Relaxed structures from a DFT study of H on O's site in a stack of monoclinic HfO2(001) between TaC(001) electrodes

They can include metastable forms and reference structures, such as a clean host or a free molecule. Learned potentials proposed many of the starting structures, and made any amorphous part.

A periodic cell (C65HHf60O119Ta65), relaxed in r2SCAN:
310
Lattice="11.465 0 0 0.1213 11.555 0 0.0955 0.932 28.1631" pbc="T T T"
Ta 11.421 0.462 0.036
C 10.936 2.7 0.045
C 3.89 3.541 0.015
C 8.37 4.486 0.008
C 1.274 5.347 0.021
Ta 5.224 8.549 0.039
Ta 9.814 9.376 0.013
C 9.212 0.05 0.072
Ta 4.296 1.327 0.076
Ta 8.843 2.321 0.101
Ta 1.655 3.132 0.1
Ta 6.147 3.939 0.094
Ta 3.431 5.697 0.053
Ta 8.002 6.651 0.065
Ta 0.913 7.565 0.057
C 4.92 10.691 0.091
Ta 7.156 11.195 0.097
Ta 10.564 4.96 0.211
Ta 5.684 6.215 2.146
C 11.41 0.468 2.222
Ta 2.149 0.889 2.196
C 4.359 1.344 2.235
Ta 6.587 1.819 2.203
C 1.718 3.125 2.232
Ta 3.967 3.556 2.248
C 3.521 5.791 2.22
C 7.93 6.695 2.232
C 0.901 7.578 2.228
Ta 3.096 8.034 2.224
C 5.323 8.467 2.208
Ta 7.561 8.889 2.162
C 9.74 9.363 2.22
Ta 0.467 9.81 2.229
C 2.694 10.236 2.213
C 7.12 11.129 2.244
C 8.778 2.25 2.271
Ta 10.951 2.639 2.285
C 6.138 4.018 2.267
Ta 8.29 4.508 2.265
C 10.562 4.92 2.26
Ta 1.367 5.371 2.268
Ta 10.161 7.198 2.252
Ta 4.9 10.692 2.263
Ta 9.348 11.539 2.255
C 2.157 0.904 4.445
Ta 4.38 1.339 4.447
Ta 1.716 3.131 4.443
C 3.942 3.569 4.449
Ta 3.545 5.803 4.439
C 3.115 8.009 4.422
C 0.493 9.802 4.441
C 4.907 10.677 4.449
Ta 11.431 0.475 4.451
C 6.577 1.798 4.466
Ta 8.766 2.246 4.482
C 10.991 2.688 4.475
Ta 6.172 4.031 4.469
C 8.367 4.467 4.49
Ta 10.56 4.917 4.487
C 1.314 5.35 4.465
C 5.737 6.238 4.452
Ta 7.924 6.693 4.456
C 10.154 7.134 4.479
Ta 0.911 7.56 4.471
Ta 5.335 8.459 4.455
C 7.536 8.908 4.454
Ta 9.741 9.347 4.471
Ta 2.689 10.229 4.459
Ta 7.121 11.117 4.458
C 9.328 11.583 4.463
Ta 3.132 7.971 6.616
Ta 0.454 9.824 6.645
Ta 4.955 10.681 6.639
C 11.434 0.468 6.681
Ta 2.197 0.945 6.689
C 4.368 1.345 6.653
Ta 6.538 1.795 6.73
C 8.8 2.249 6.696
Ta 11.041 2.676 6.676
C 1.752 3.126 6.676
Ta 3.922 3.57 6.652
C 6.156 4.011 6.681
Ta 8.383 4.492 6.733
C 10.58 4.911 6.721
Ta 1.321 5.308 6.675
C 3.537 5.784 6.679
C 7.95 6.686 6.668
Ta 10.113 7.158 6.737
C 0.895 7.57 6.668
C 5.336 8.458 6.665
C 9.749 9.357 6.667
C 2.704 10.229 6.668
C 7.131 11.13 6.65
Ta 9.325 11.552 6.675
Ta 5.772 6.236 6.753
Ta 7.566 8.893 6.77
Ta 2.686 10.145 8.733
Ta 4.336 1.26 8.816
Ta 8.863 2.215 8.822
Ta 6.089 3.947 8.817
Ta 7.933 6.579 8.839
Ta 0.943 7.558 8.815
C 3.105 7.981 8.837
Ta 5.264 8.521 8.799
Ta 9.844 9.503 8.822
Ta 7.13 11.213 8.799
Ta 11.478 0.514 8.859
Ta 1.767 3.154 8.88
C 3.963 3.567 8.858
Ta 10.66 4.871 8.859
Ta 3.483 5.808 8.86
C 0.531 9.798 8.881
C 4.898 10.655 8.915
C 2.212 0.886 8.973
C 6.56 1.806 8.961
C 11.027 2.68 8.966
C 8.396 4.419 8.992
C 1.326 5.35 8.973
C 5.73 6.21 9.004
C 10.078 7.139 9.004
C 7.564 8.948 8.996
C 9.383 11.618 8.955
H 8.391 2.346 10.781
O 0.404 7.687 10.867
O 0.533 0.38 11.004
O 4.4 1.449 10.965
O 1.895 3.011 11.028
O 5.723 8.343 10.984
O 7.035 11.348 11.047
O 3.767 5.58 11.062
O 7.87 6.221 11.069
O 9.744 9.555 11.064
Hf 6.339 1.727 11.168
Hf 5.723 6.12 11.162
Hf 7.546 9.441 11.151
O 6.356 3.985 11.277
Hf 8.54 4.265 11.303
O 10.304 5.226 11.337
Hf 9.899 7.218 11.28
O 2.978 8.77 11.252
Hf 2.443 1.097 11.554
Hf 10.783 10.99 12.06
Hf 2.642 4.39 12.285
Hf 1.573 8.021 12.343
O 9.348 0.845 12.352
Hf 4.488 9.167 12.418
O 8.346 8.191 12.522
O 3.539 10.972 12.593
O 1.728 6.103 12.799
O 3.202 2.497 13.188
O 5.349 7.258 13.218
O 0.748 9.7 13.155
O 8.738 3.29 13.262
O 6.367 9.834 13.301
O 1.384 0.707 13.433
O 11.007 7.399 13.449
O 5.977 1.532 13.521
O 4.175 4.831 13.67
O 1.099 3.974 13.804
O 7.986 6.088 13.931
O 3.188 8.554 13.893
O 10.332 10.931 14.135
Hf 7.242 7.905 14.195
Hf 9.329 1.279 14.27
Hf 2.38 10.626 14.322
Hf 4.867 3.066 14.41
Hf 0.367 5.789 14.433
Hf 1.592 2.274 14.73
Hf 6.192 11.345 14.71
Hf 4.071 6.663 14.828
Hf 10.826 9.081 14.832
Hf 8.385 4.458 14.879
O 11.031 1.981 15.048
O 4.228 11.105 15.148
O 8.842 8.703 15.183
O 6.436 4.017 15.254
O 2.02 6.397 15.306
O 8.09 11.759 15.482
O 10.373 4.805 15.62
O 3.494 2.511 15.781
O 5.918 7.05 15.792
O 1.262 9.447 15.764
O 8.775 2.61 16.021
O 6.54 9.618 16.018
O 1.991 11.931 16.015
O 11.215 7.236 16.103
O 4.244 5.062 16.265
O 5.721 1.085 16.405
O 3.616 7.896 16.546
O 1.221 3.303 16.582
O 8.134 5.48 16.741
O 10.448 10.06 16.682
Hf 10.676 2.928 16.945
Hf 3.755 0.598 16.99
Hf 1.629 7.559 17.041
Hf 8.431 9.789 16.959
Hf 6.116 5.223 17.112
Hf 7.468 1.622 17.333
Hf 9.875 6.25 17.428
Hf 5.328 8.542 17.397
Hf 0.726 10.841 17.401
Hf 2.957 3.959 17.458
O 11.103 1.081 17.68
O 8.874 7.997 17.79
O 4.405 10.37 17.789
O 6.606 3.404 17.869
O 2.083 5.785 17.895
O 8.503 11.496 18.23
O 10.767 4.553 18.328
O 3.827 2.228 18.354
O 6.204 6.856 18.447
O 1.66 9.169 18.404
O 9.206 2.503 18.609
O 6.998 9.419 18.648
O 2.413 11.72 18.595
O 11.554 7.128 18.736
O 4.703 4.766 18.836
O 6.426 1.259 19.165
O 4.245 8.22 19.223
O 1.92 3.648 19.259
O 8.876 5.953 19.343
O 11.224 10.579 19.272
Hf 10.072 0.783 19.549
Hf 3.317 10.03 19.613
Hf 5.587 3.074 19.698
Hf 1.026 5.459 19.675
Hf 7.887 7.737 19.673
Hf 2.347 1.787 19.974
Hf 9.313 4.105 20.007
Hf 7.053 11.039 20.015
Hf 4.769 6.467 20.125
Hf 11.608 8.757 20.104
O 0.328 1.535 20.323
O 9.603 8.556 20.364
O 5.057 10.719 20.425
O 7.332 3.689 20.536
O 2.777 6.072 20.53
O 4.225 2.086 20.933
O 8.931 11.306 20.878
O 11.189 4.39 20.959
O 6.663 6.68 21.084
O 2.057 9.031 21.056
O 9.541 2.21 21.217
O 2.751 11.498 21.181
O 7.311 9.191 21.274
O 0.529 6.84 21.373
O 5.131 4.479 21.546
O 1.973 2.791 21.831
O 4.375 7.602 21.842
O 6.691 12.191 21.866
O 8.999 4.939 21.964
O 11.225 9.72 21.989
Hf 11.425 2.482 22.224
Hf 4.675 11.813 22.194
Hf 2.423 7.187 22.32
Hf 9.173 9.5 22.264
Hf 7.051 4.747 22.381
Hf 8.278 1.431 22.617
Hf 3.631 3.475 22.624
Hf 10.764 5.718 22.695
Hf 1.532 10.533 22.67
O 9.61 7.471 22.771
Hf 6.121 8.152 22.77
O 0.549 12.277 23.041
O 3.099 5.427 23.14
O 5.267 10.089 23.172
O 4.508 1.87 23.515
O 7.232 3.039 23.49
O 0.198 4.039 23.539
O 9.13 11.291 23.46
O 6.918 6.341 23.716
O 2.414 8.836 23.728
O 3.204 11.424 23.7
O 9.919 2.153 23.834
O 7.822 9 23.88
O 1.023 6.671 24.049
O 4.959 7.916 24.432
O 2.764 3.337 24.544
O 9.806 5.394 24.598
Hf 8.792 7.126 24.629
O 0.595 10.362 24.598
Hf 4.061 9.769 24.808
Hf 10.691 11.82 24.8
Hf 2.258 5.253 25.037
Hf 0.682 8.451 25.149
Hf 3.25 1.462 25.203
O 10.293 8.179 25.258
Hf 10.628 3.551 25.391
Hf 6.801 2.711 25.928
Hf 5.698 6.678 25.892
Hf 7.635 10.148 25.881
O 7.271 12.158 25.934
O 11.392 1.663 25.968
O 6.234 4.759 26.009
O 3.624 6.321 26.009
O 4.79 2.137 26.119
O 8.789 3.151 26.13
O 0.893 4.389 26.125
O 7.581 7.734 26.112
O 5.602 9.787 26.073
O 9.647 10.64 26.057
O 3.147 11.17 26.091
C 2.252 1.857 27.99
C 6.686 2.719 28.134
C 5.77 7.127 28.077
C 10.234 8.065 28.15
C 3.213 8.948 28.081
C 7.634 9.892 28.078
C 0.59 10.744 28.09
Ta 2.761 11.186 28.159

A periodic cell (C65HHf60O119Ta65), relaxed in r2SCAN:
310
Lattice="11.465 0 0 0.1213 11.555 0 0.0955 0.932 28.1631" pbc="T T T"
Ta 11.407 0.468 0.029
C 10.925 2.707 0.034
C 3.883 3.546 0.009
C 1.264 5.361 0.007
Ta 3.425 5.714 0.048
Ta 5.217 8.569 0.034
Ta 9.804 9.379 0.013
C 9.201 0.055 0.067
Ta 4.284 1.331 0.074
Ta 8.83 2.323 0.09
Ta 1.642 3.147 0.089
Ta 6.135 3.936 0.082
Ta 7.988 6.648 0.057
Ta 0.901 7.568 0.065
C 4.903 10.698 0.088
Ta 7.148 11.209 0.093
Ta 10.552 4.973 0.203
Ta 5.676 6.233 2.149
C 11.4 0.476 2.226
Ta 2.129 0.91 2.211
C 4.346 1.352 2.228
Ta 6.58 1.819 2.193
C 1.708 3.132 2.236
Ta 3.931 3.572 2.238
C 6.122 4.026 2.24
C 10.552 4.931 2.247
C 3.508 5.801 2.215
C 7.916 6.705 2.211
C 0.889 7.587 2.231
Ta 3.085 8.027 2.222
C 5.312 8.476 2.202
Ta 7.546 8.909 2.17
C 9.732 9.373 2.219
Ta 0.462 9.834 2.235
C 2.681 10.245 2.212
C 7.109 11.138 2.24
C 8.77 2.256 2.255
Ta 10.953 2.642 2.258
Ta 8.292 4.506 2.264
Ta 1.353 5.362 2.264
Ta 10.143 7.205 2.251
Ta 4.882 10.691 2.266
Ta 9.341 11.553 2.253
C 2.149 0.913 4.449
Ta 4.363 1.342 4.438
Ta 1.702 3.14 4.449
C 3.928 3.575 4.444
Ta 6.141 4.03 4.428
C 8.35 4.48 4.446
Ta 3.523 5.82 4.428
C 5.72 6.25 4.428
Ta 7.921 6.704 4.435
C 3.1 8.019 4.426
Ta 5.326 8.475 4.446
C 0.481 9.808 4.444
Ta 7.101 11.14 4.449
Ta 11.425 0.482 4.466
C 6.562 1.803 4.452
Ta 8.763 2.255 4.456
C 10.981 2.697 4.487
Ta 10.561 4.925 4.456
C 1.299 5.361 4.467
C 10.138 7.146 4.477
Ta 0.881 7.575 4.48
C 7.527 8.918 4.452
Ta 9.726 9.357 4.47
Ta 2.687 10.231 4.473
C 4.895 10.687 4.451
C 9.318 11.59 4.462
Ta 3.905 3.598 6.643
C 6.136 4.025 6.617
Ta 8.356 4.47 6.628
Ta 3.131 7.975 6.624
Ta 4.943 10.679 6.634
C 11.421 0.469 6.681
Ta 2.164 0.953 6.688
C 4.356 1.352 6.657
Ta 6.58 1.773 6.712
C 8.786 2.254 6.655
C 1.724 3.136 6.685
C 10.564 4.922 6.682
Ta 1.321 5.329 6.682
C 3.518 5.796 6.681
Ta 5.733 6.252 6.706
C 7.928 6.694 6.664
Ta 10.094 7.148 6.726
C 0.881 7.575 6.683
C 5.325 8.47 6.674
Ta 7.538 8.939 6.746
C 9.731 9.37 6.68
Ta 0.44 9.813 6.652
C 2.695 10.237 6.673
C 7.127 11.137 6.664
Ta 9.332 11.59 6.678
Ta 10.988 2.686 6.756
Ta 6.119 3.949 8.72
Ta 2.696 10.153 8.733
Ta 11.485 0.423 8.837
Ta 4.343 1.296 8.826
Ta 8.757 2.295 8.832
C 8.353 4.459 8.834
Ta 10.536 4.952 8.838
Ta 7.89 6.549 8.844
Ta 0.912 7.576 8.833
C 3.105 7.983 8.848
Ta 5.295 8.524 8.845
Ta 9.79 9.444 8.848
Ta 7.139 11.28 8.833
Ta 1.793 3.189 8.857
C 3.918 3.565 8.87
Ta 3.512 5.836 8.882
C 0.514 9.803 8.899
C 4.898 10.674 8.898
C 9.364 11.623 8.92
C 2.222 0.91 8.955
C 6.551 1.851 8.984
C 10.981 2.696 9.044
C 1.307 5.36 8.96
C 5.719 6.215 8.956
C 10.051 7.121 9.012
C 7.552 8.987 8.988
H 8.684 2.444 10.763
O 7.835 6.318 10.95
O 0.26 7.646 10.896
O 4.454 1.429 10.96
O 5.699 8.471 10.951
O 9.668 9.693 11.032
O 0.8 11.894 10.976
O 1.494 3.006 11.136
O 3.834 5.585 11.065
O 7.147 11.433 11.076
Hf 10.813 2.925 11.203
O 10.427 4.92 11.241
Hf 5.918 5.538 11.162
Hf 7.535 9.464 11.215
Hf 6.369 1.863 11.268
O 2.929 8.739 11.269
Hf 9.799 6.899 11.403
Hf 2.554 1.024 11.634
Hf 10.873 10.952 12.014
Hf 2.623 4.45 12.223
O 5.916 3.743 12.266
Hf 1.508 8 12.323
O 10.185 1.309 12.389
Hf 4.496 9.074 12.425
O 8.395 8.177 12.536
O 3.544 10.926 12.564
O 1.628 6.066 12.752
O 3.191 2.539 13.053
O 0.699 9.702 13.141
O 5.345 7.316 13.339
O 6.399 9.811 13.283
O 1.466 0.683 13.469
O 5.987 1.379 13.507
O 8.684 2.976 13.541
O 10.938 7.317 13.454
O 0.983 3.905 13.736
O 3.935 4.905 13.759
O 8.03 6.045 13.905
O 3.102 8.517 13.89
O 10.039 10.817 13.887
Hf 5.019 3.156 14.089
Hf 7.243 7.841 14.188
Hf 9.424 1.302 14.358
Hf 2.415 10.576 14.358
Hf 0.351 5.747 14.46
Hf 1.683 2.29 14.73
Hf 6.231 11.302 14.74
Hf 10.752 9.077 14.796
Hf 8.373 4.399 14.871
Hf 4.058 6.69 14.875
O 4.249 11.05 15.137
O 11.121 1.882 15.163
O 8.825 8.644 15.23
O 6.404 4.019 15.272
O 1.99 6.394 15.306
O 8.121 11.746 15.546
O 10.373 4.771 15.627
O 3.586 2.526 15.668
O 1.217 9.45 15.738
O 5.947 7.043 15.851
O 6.556 9.596 16.045
O 2.027 11.917 16.024
O 8.852 2.575 16.125
O 11.19 7.242 16.105
O 4.25 5.153 16.344
O 5.765 0.978 16.476
O 1.271 3.347 16.537
O 3.598 7.939 16.554
O 10.432 10.163 16.576
O 8.146 5.457 16.739
Hf 3.792 0.613 16.968
Hf 10.727 2.924 16.992
Hf 1.612 7.552 17.04
Hf 8.43 9.797 16.966
Hf 6.129 5.219 17.131
Hf 7.49 1.592 17.356
Hf 3.005 3.956 17.418
Hf 9.865 6.244 17.425
Hf 5.335 8.533 17.409
Hf 0.739 10.847 17.39
O 11.169 1.097 17.75
O 8.915 8.014 17.821
O 4.41 10.368 17.794
O 6.631 3.386 17.883
O 2.093 5.785 17.895
O 3.849 2.231 18.33
O 10.789 4.568 18.342
O 8.531 11.482 18.277
O 1.663 9.179 18.389
O 6.223 6.853 18.481
O 2.428 11.723 18.599
O 9.254 2.495 18.671
O 11.573 7.129 18.741
O 7.009 9.414 18.665
O 4.732 4.755 18.867
O 6.457 1.254 19.202
O 1.918 3.629 19.225
O 4.25 8.211 19.232
O 11.201 10.548 19.242
O 8.878 5.943 19.35
Hf 10.095 0.774 19.58
Hf 3.333 10.035 19.599
Hf 5.619 3.066 19.705
Hf 1.046 5.447 19.662
Hf 7.903 7.734 19.682
Hf 2.36 1.789 19.959
Hf 9.332 4.103 20.027
Hf 7.077 11.03 20.027
Hf 4.788 6.463 20.131
Hf 0.155 8.752 20.098
O 0.354 1.496 20.371
O 9.618 8.541 20.394
O 5.076 10.712 20.431
O 2.794 6.059 20.537
O 7.354 3.678 20.571
O 4.234 2.084 20.926
O 8.947 11.301 20.916
O 11.206 4.384 20.973
O 6.68 6.675 21.112
O 2.063 9.026 21.051
O 2.768 11.491 21.184
O 9.565 2.206 21.255
O 7.327 9.186 21.291
O 0.542 6.834 21.379
O 5.154 4.477 21.57
O 1.988 2.809 21.82
O 4.388 7.603 21.849
O 6.706 12.191 21.886
O 9.015 4.943 21.989
O 11.239 9.74 21.988
Hf 11.449 2.48 22.241
Hf 4.691 11.808 22.184
Hf 2.435 7.186 22.311
Hf 9.191 9.499 22.273
Hf 7.066 4.748 22.398
Hf 8.292 1.425 22.633
Hf 3.646 3.48 22.615
Hf 10.785 5.717 22.701
Hf 1.545 10.533 22.664
O 9.634 7.473 22.798
Hf 6.135 8.149 22.77
O 3.11 5.428 23.144
O 0.588 12.288 23.084
O 5.284 10.088 23.178
O 4.523 1.871 23.509
O 7.242 3.036 23.53
O 9.143 11.292 23.487
O 0.216 4.043 23.559
O 6.928 6.345 23.74
O 2.423 8.839 23.726
O 3.225 11.42 23.696
O 9.939 2.151 23.859
O 7.836 9.003 23.895
O 1.032 6.67 24.055
O 4.963 7.921 24.434
O 2.776 3.334 24.537
O 9.822 5.392 24.621
Hf 8.807 7.124 24.642
O 0.597 10.349 24.6
Hf 4.067 9.772 24.801
Hf 10.707 11.818 24.81
Hf 2.264 5.249 25.03
Hf 3.265 1.461 25.172
Hf 0.693 8.445 25.155
O 10.308 8.171 25.286
Hf 10.636 3.552 25.401
Hf 6.799 2.715 25.895
Hf 5.698 6.679 25.879
Hf 7.638 10.152 25.865
O 7.268 12.16 25.929
O 11.394 1.657 25.992
O 6.221 4.755 25.997
O 3.621 6.327 26.006
O 4.789 2.136 26.121
O 8.784 3.154 26.128
O 0.924 4.36 26.134
O 7.58 7.743 26.115
O 5.602 9.793 26.079
O 9.646 10.638 26.067
O 3.14 11.181 26.088
C 2.242 1.86 28.018
C 6.675 2.725 28.123
C 5.759 7.127 28.067
C 3.203 8.958 28.08
C 7.625 9.901 28.079
C 0.581 10.753 28.098
C 8.454 5.428 28.157
C 10.227 8.079 28.155
Ta 2.751 11.187 28.151

A periodic cell (C65Hf60O120Ta65), relaxed in r2SCAN:
310
Lattice="11.465 0 0 0.1213 11.555 0 0.0955 0.932 28.1631" pbc="T T T"
Ta 11.412 0.468 0.029
C 10.921 2.705 0.034
C 3.877 3.545 0.002
C 8.357 4.492 0.005
C 1.262 5.354 0.013
Ta 3.417 5.708 0.041
Ta 5.212 8.552 0.031
Ta 9.805 9.38 0.005
C 9.197 0.055 0.063
Ta 4.28 1.329 0.065
Ta 8.831 2.327 0.093
Ta 1.646 3.138 0.086
Ta 6.124 3.941 0.082
Ta 7.993 6.657 0.056
Ta 0.901 7.569 0.053
C 4.907 10.695 0.085
Ta 7.148 11.201 0.089
Ta 10.549 4.968 0.204
Ta 5.669 6.219 2.133
C 11.395 0.475 2.218
Ta 2.128 0.897 2.18
C 4.343 1.349 2.224
Ta 6.57 1.825 2.202
C 1.703 3.131 2.224
Ta 3.951 3.562 2.235
C 10.547 4.926 2.25
C 3.506 5.796 2.21
C 7.915 6.702 2.223
Ta 10.146 7.207 2.243
C 0.886 7.583 2.22
Ta 3.083 8.039 2.216
C 5.309 8.473 2.2
Ta 7.545 8.895 2.153
C 9.726 9.369 2.212
Ta 0.455 9.82 2.221
C 2.68 10.243 2.205
C 7.105 11.135 2.233
Ta 9.338 11.541 2.246
C 8.763 2.256 2.254
Ta 10.939 2.643 2.279
C 6.122 4.023 2.258
Ta 8.271 4.514 2.262
Ta 1.353 5.371 2.26
Ta 4.883 10.697 2.255
Ta 11.418 0.485 4.446
C 2.141 0.912 4.434
Ta 4.355 1.347 4.439
Ta 1.7 3.137 4.439
C 3.924 3.575 4.439
Ta 3.53 5.807 4.43
C 5.719 6.245 4.44
C 3.098 8.015 4.413
Ta 5.317 8.462 4.446
C 7.52 8.914 4.443
C 0.477 9.809 4.433
C 4.888 10.682 4.438
Ta 7.102 11.117 4.447
C 6.56 1.803 4.451
Ta 8.75 2.248 4.463
C 10.971 2.694 4.465
Ta 6.153 4.042 4.465
C 8.35 4.473 4.475
Ta 10.544 4.924 4.477
C 1.299 5.356 4.455
Ta 7.907 6.702 4.455
C 10.139 7.14 4.469
Ta 0.895 7.565 4.461
Ta 9.727 9.357 4.463
Ta 2.672 10.238 4.451
C 9.312 11.589 4.452
C 4.349 1.354 6.649
Ta 3.897 3.572 6.645
Ta 3.11 7.977 6.605
Ta 0.434 9.822 6.635
Ta 4.935 10.694 6.623
C 7.111 11.139 6.636
C 11.415 0.473 6.673
Ta 2.176 0.95 6.682
Ta 6.513 1.801 6.693
C 8.777 2.252 6.699
Ta 11.027 2.688 6.658
C 1.731 3.135 6.671
C 6.139 4.019 6.666
Ta 8.375 4.483 6.702
C 10.561 4.919 6.714
Ta 1.301 5.323 6.664
C 3.518 5.789 6.67
Ta 5.749 6.242 6.737
C 7.934 6.685 6.662
Ta 10.103 7.162 6.726
C 0.879 7.577 6.659
C 5.317 8.466 6.656
C 9.731 9.368 6.657
C 2.685 10.236 6.659
Ta 9.303 11.57 6.66
Ta 7.552 8.905 6.756
Ta 2.675 10.153 8.72
Ta 4.289 1.278 8.817
Ta 6.081 3.97 8.787
Ta 7.906 6.621 8.825
Ta 0.929 7.563 8.809
C 3.087 7.989 8.826
Ta 5.25 8.519 8.79
Ta 9.832 9.504 8.81
Ta 7.086 11.206 8.783
Ta 11.474 0.515 8.854
C 6.519 1.81 8.918
Ta 8.878 2.211 8.857
Ta 1.743 3.169 8.875
C 3.942 3.576 8.851
Ta 10.611 4.882 8.862
Ta 3.478 5.809 8.853
C 0.516 9.806 8.87
C 4.878 10.662 8.895
C 9.36 11.618 8.926
C 2.186 0.893 8.971
C 11 2.688 8.955
C 8.366 4.452 8.956
C 1.305 5.357 8.959
C 5.711 6.223 8.993
C 10.069 7.147 8.99
C 7.551 8.964 8.986
O 4.395 1.457 10.935
O 8.361 2.35 10.871
O 0.406 7.682 10.865
O 0.517 0.383 11.015
O 1.885 3.016 11.025
O 7.866 6.259 11.031
O 5.735 8.366 10.977
O 9.756 9.556 11.049
O 6.993 11.327 11.011
O 3.755 5.593 11.055
Hf 6.404 1.727 11.162
Hf 5.72 6.131 11.168
Hf 7.563 9.443 11.151
O 6.324 4.059 11.324
O 10.285 5.209 11.283
Hf 9.897 7.201 11.271
O 3.01 8.727 11.258
Hf 8.502 4.245 11.401
Hf 2.457 1.103 11.552
Hf 10.813 10.954 12.098
Hf 2.653 4.383 12.282
Hf 1.592 7.995 12.336
O 9.3 0.698 12.445
Hf 4.506 9.171 12.422
O 8.376 8.193 12.528
O 3.543 10.961 12.584
O 1.724 6.082 12.8
O 3.219 2.492 13.179
O 5.377 7.247 13.208
O 0.778 9.669 13.159
O 6.395 9.823 13.307
O 1.404 0.701 13.44
O 8.823 3.284 13.352
O 5.998 1.526 13.517
O 11.018 7.377 13.461
O 4.183 4.831 13.673
O 1.118 3.964 13.816
O 8.006 6.05 13.895
O 3.214 8.542 13.898
Hf 7.274 7.882 14.186
O 10.44 10.929 14.214
Hf 9.362 1.26 14.313
Hf 2.394 10.617 14.326
Hf 4.887 3.063 14.396
Hf 0.385 5.778 14.449
Hf 1.615 2.266 14.739
Hf 6.22 11.338 14.715
Hf 4.093 6.661 14.827
Hf 8.405 4.456 14.924
Hf 10.854 9.059 14.856
O 11.064 1.983 15.079
O 4.25 11.104 15.14
O 8.859 8.689 15.191
O 6.45 4.008 15.267
O 2.041 6.397 15.307
O 8.118 11.744 15.504
O 10.394 4.806 15.658
O 3.524 2.507 15.777
O 5.942 7.042 15.789
O 1.291 9.436 15.777
O 6.556 9.617 16.027
O 2.014 11.922 16.021
O 8.798 2.603 16.058
O 11.24 7.227 16.12
O 4.258 5.067 16.274
O 5.746 1.069 16.415
O 1.249 3.296 16.597
O 3.64 7.889 16.551
O 10.47 10.022 16.72
O 8.147 5.49 16.761
Hf 3.776 0.593 16.989
Hf 10.703 2.922 16.966
Hf 1.655 7.554 17.048
Hf 8.448 9.781 16.97
Hf 6.126 5.22 17.122
Hf 7.485 1.615 17.35
Hf 9.9 6.245 17.446
Hf 5.348 8.541 17.398
Hf 0.745 10.833 17.41
Hf 2.979 3.956 17.464
O 11.118 1.068 17.692
O 8.884 7.986 17.801
O 4.418 10.364 17.79
O 6.624 3.402 17.881
O 2.098 5.78 17.903
O 8.52 11.488 18.246
O 3.845 2.223 18.356
O 10.788 4.548 18.351
O 1.677 9.162 18.414
O 6.216 6.853 18.453
O 9.227 2.497 18.63
O 2.431 11.716 18.599
O 11.567 7.123 18.747
O 7.013 9.414 18.655
O 4.717 4.762 18.843
O 6.441 1.256 19.178
O 4.26 8.218 19.227
O 1.94 3.645 19.269
O 11.251 10.578 19.292
O 8.893 5.946 19.361
Hf 10.088 0.775 19.562
Hf 3.33 10.027 19.616
Hf 5.601 3.07 19.706
Hf 1.039 5.453 19.683
Hf 7.901 7.73 19.68
Hf 2.359 1.782 19.976
Hf 9.328 4.098 20.021
Hf 7.068 11.033 20.021
Hf 4.781 6.467 20.128
Hf 0.156 8.752 20.111
O 0.341 1.538 20.33
O 9.614 8.557 20.369
O 5.07 10.718 20.428
O 2.789 6.073 20.535
O 7.345 3.681 20.551
O 4.235 2.083 20.938
O 8.944 11.299 20.89
O 11.202 4.387 20.975
O 6.673 6.674 21.092
O 2.069 9.028 21.063
O 9.555 2.203 21.23
O 2.762 11.495 21.184
O 7.321 9.187 21.279
O 0.54 6.837 21.382
O 5.143 4.476 21.551
O 1.984 2.786 21.838
O 4.385 7.602 21.844
O 6.702 12.189 21.873
O 9.01 4.927 21.981
O 11.235 9.71 22.002
Hf 11.437 2.483 22.233
Hf 4.686 11.812 22.195
Hf 2.434 7.186 22.323
Hf 9.183 9.497 22.268
Hf 7.059 4.746 22.388
Hf 8.286 1.43 22.624
Hf 3.642 3.473 22.627
Hf 10.774 5.717 22.703
Hf 1.54 10.532 22.671
O 9.608 7.463 22.771
Hf 6.13 8.151 22.77
O 0.554 12.274 23.045
O 3.107 5.425 23.143
O 5.275 10.088 23.173
O 4.517 1.868 23.519
O 7.234 3.037 23.505
O 9.136 11.29 23.467
O 0.206 4.038 23.553
O 6.922 6.342 23.723
O 2.418 8.835 23.732
O 3.211 11.424 23.698
O 9.925 2.153 23.842
O 7.826 9.002 23.882
O 1.027 6.67 24.052
O 4.962 7.919 24.429
O 2.768 3.335 24.543
O 9.816 5.398 24.611
Hf 8.796 7.127 24.633
O 0.604 10.363 24.604
Hf 4.063 9.771 24.804
Hf 10.696 11.818 24.801
Hf 2.259 5.25 25.035
Hf 3.249 1.46 25.2
O 10.296 8.192 25.245
Hf 0.687 8.452 25.151
Hf 10.629 3.551 25.4
Hf 6.795 2.714 25.91
Hf 5.695 6.678 25.884
Hf 7.632 10.152 25.87
O 7.266 12.162 25.922
O 11.39 1.662 25.97
O 6.221 4.756 25.999
O 3.618 6.33 26.001
O 4.787 2.136 26.117
O 8.78 3.157 26.127
O 0.903 4.379 26.129
O 7.576 7.736 26.108
O 5.601 9.793 26.071
O 9.642 10.642 26.055
O 3.14 11.168 26.087
C 2.241 1.862 27.975
C 6.675 2.723 28.126
C 5.758 7.132 28.068
C 10.222 8.069 28.14
C 3.2 8.952 28.07
C 7.624 9.898 28.071
C 0.578 10.749 28.084
Ta 2.749 11.188 28.151
